Relaxed structures from a DFT study of the reaction O-H* + (O)2Hf(NEtMe)2* → (O)3Hf(NEtMe)* + HNEtMe (later ligand exchange; following O-H* + Hf(NEtMe)4 → O-Hf(NEtMe)3* + HNEtMe and then O-H* + O-Hf(NEtMe)3* → (O)2Hf(NEtMe)2* + HNEtMe; the grafted Hf is bonded to two O and one OH of the surface) on hydroxylated α-Al2O3(0001), with 15.3 bridging OH per nm²

They can include metastable forms and reference structures, such as a clean host or a free molecule. Learned potentials proposed many of the starting structures, and made any amorphous part.

A slab (Al49C3H26HfNO84), relaxed in r2SCAN+rVV10 with the first 35 atoms held:
164
Lattice="12.5758 0 0 -6.2879 10.891 0 0 0 25" pbc="T T F"
Al 0.001 0 6
Al 8.085 1.556 6
Al 3.594 3.112 6
Al -0.897 4.668 6
Al 7.187 6.224 6
Al 2.696 7.78 6
Al -1.796 9.335 6
O 11.002 0.59 6.137
O 1.299 1.069 6.137
O 3.871 1.453 6.137
O 6.511 2.146 6.137
O 9.383 2.625 6.137
O -0.621 3.009 6.137
O 2.019 3.702 6.137
O 4.892 4.181 6.137
O 7.464 4.565 6.137
O -2.472 5.258 6.137
O 0.401 5.737 6.137
O 2.972 6.121 6.137
O 5.612 6.814 6.137
O -4.091 7.293 6.137
O -1.519 7.677 6.137
O 1.121 8.369 6.137
O 3.994 8.848 6.137
O 6.565 9.233 6.137
O -3.37 9.925 6.137
O -0.498 10.404 6.137
O 2.074 10.789 6.137
Al 5.391 1.038 7.002
Al 0.899 2.594 7.002
Al 8.984 4.149 7.002
Al 4.492 5.705 7.002
Al 0.001 7.261 7.002
Al -4.491 8.817 7.002
Al 3.594 10.373 7.002
Al 2.697 0.52 7.28
Al 10.78 2.076 7.282
Al 6.289 3.631 7.281
Al 1.797 5.186 7.281
Al -2.694 6.742 7.282
Al 5.39 8.297 7.28
Al 0.899 9.855 7.281
O 4.274 0.066 8.277
O 6.791 0.563 8.275
O 9.6 0.933 8.278
O -0.214 1.62 8.283
O 2.296 2.114 8.279
O 5.107 2.49 8.276
O 7.871 3.18 8.282
O 10.383 3.672 8.279
O 0.614 4.043 8.28
O 3.376 4.732 8.278
O 5.891 5.227 8.277
O 8.699 5.604 8.282
O -1.115 6.288 8.282
O 1.396 6.78 8.277
O 4.206 7.155 8.277
O 6.972 7.845 8.283
O -3.092 8.338 8.281
O -0.286 8.71 8.277
O 2.479 9.402 8.276
O 4.994 9.892 8.278
O -4.775 10.267 8.281
Al 3.594 3.113 9.148
Al 2.69 7.778 9.147
Al 6.288 10.888 9.147
Al 8.089 1.557 9.155
Al -0.897 4.667 9.154
Al 7.186 6.221 9.153
Al -1.793 9.336 9.151
Al 5.396 1.047 9.606
Al 0.898 2.595 9.614
Al 8.981 4.151 9.615
Al 4.486 5.703 9.61
Al -0.003 7.258 9.612
Al -4.489 8.816 9.608
Al 3.588 10.373 9.608
O -0.681 10.305 10.445
O 8.366 0.127 10.46
O 11.192 0.471 10.463
O 1.119 0.955 10.475
O 3.873 1.682 10.454
O 6.7 2.043 10.464
O 9.202 2.52 10.468
O -0.625 3.223 10.468
O 2.202 3.588 10.468
O 4.707 4.077 10.462
O 7.466 4.796 10.47
O -2.294 5.146 10.475
O 0.208 5.624 10.473
O 2.964 6.34 10.458
O 5.796 6.701 10.461
O 8.295 7.2 10.483
O -1.519 7.891 10.477
O 1.303 8.267 10.457
O 3.804 8.738 10.454
O 6.567 9.447 10.475
O -3.186 9.813 10.47
Al 2.715 0.521 11.363
Al 10.783 2.057 11.392
Al 6.29 3.634 11.391
Al 1.802 5.191 11.409
Al -2.703 6.743 11.414
Al 5.365 8.285 11.379
Al 0.907 9.875 11.395
Al 12.558 0.002 11.713
Al 8.071 1.585 11.733
Al 3.572 3.133 11.716
Al -0.937 4.666 11.723
Al 7.156 6.252 11.725
Al 2.682 7.783 11.713
Al -1.761 9.375 11.719
O 4.213 7.306 12.542
O 4.061 0.001 12.6
O 6.928 0.47 12.575
O 9.611 1.089 12.566
O -0.402 1.516 12.632
O 2.44 1.983 12.606
H 0.348 2.134 12.639
O 5.109 2.66 12.569
O 7.665 3.108 12.629
O 10.53 3.525 12.611
O 0.616 4.228 12.575
O 3.155 4.632 12.624
O 6.037 5.117 12.612
O 8.682 5.811 12.6
O -1.353 6.162 12.642
O 1.583 6.672 12.623
O 6.712 7.762 12.643
O -0.249 8.998 12.607
O 2.282 9.309 12.617
O 5.122 9.78 12.589
O -4.76 10.374 12.607
H 4.822 0.605 12.651
H 8.414 3.727 12.664
H 3.876 5.279 12.692
O -2.805 8.223 12.682
H 7.322 8.508 12.654
H 3.037 9.921 12.66
H -3.592 8.734 12.895
H 7.146 0.13 13.444
H 2.871 1.702 13.418
H 6.44 4.837 13.437
H 9.765 1.335 13.477
H 5.267 2.931 13.472
H -1.668 3.262 13.453
H 0.924 4.315 13.477
H 8.871 6.158 13.473
Hf -0.022 7.29 13.477
H 4.357 7.476 13.471
H 5.423 9.512 13.459
H -4.654 10.783 13.47
H 2.574 6.446 15.228
H 2.492 8.212 15.173
H -2.136 7.277 15.423
N -0.035 7.256 15.54
C 2.407 7.342 15.833
C -1.338 7.27 16.176
C 1.042 7.308 16.503
H 3.201 7.403 16.58
H -1.499 6.389 16.817
H -1.48 8.163 16.804
H 0.931 8.199 17.145
H 0.991 6.442 17.185
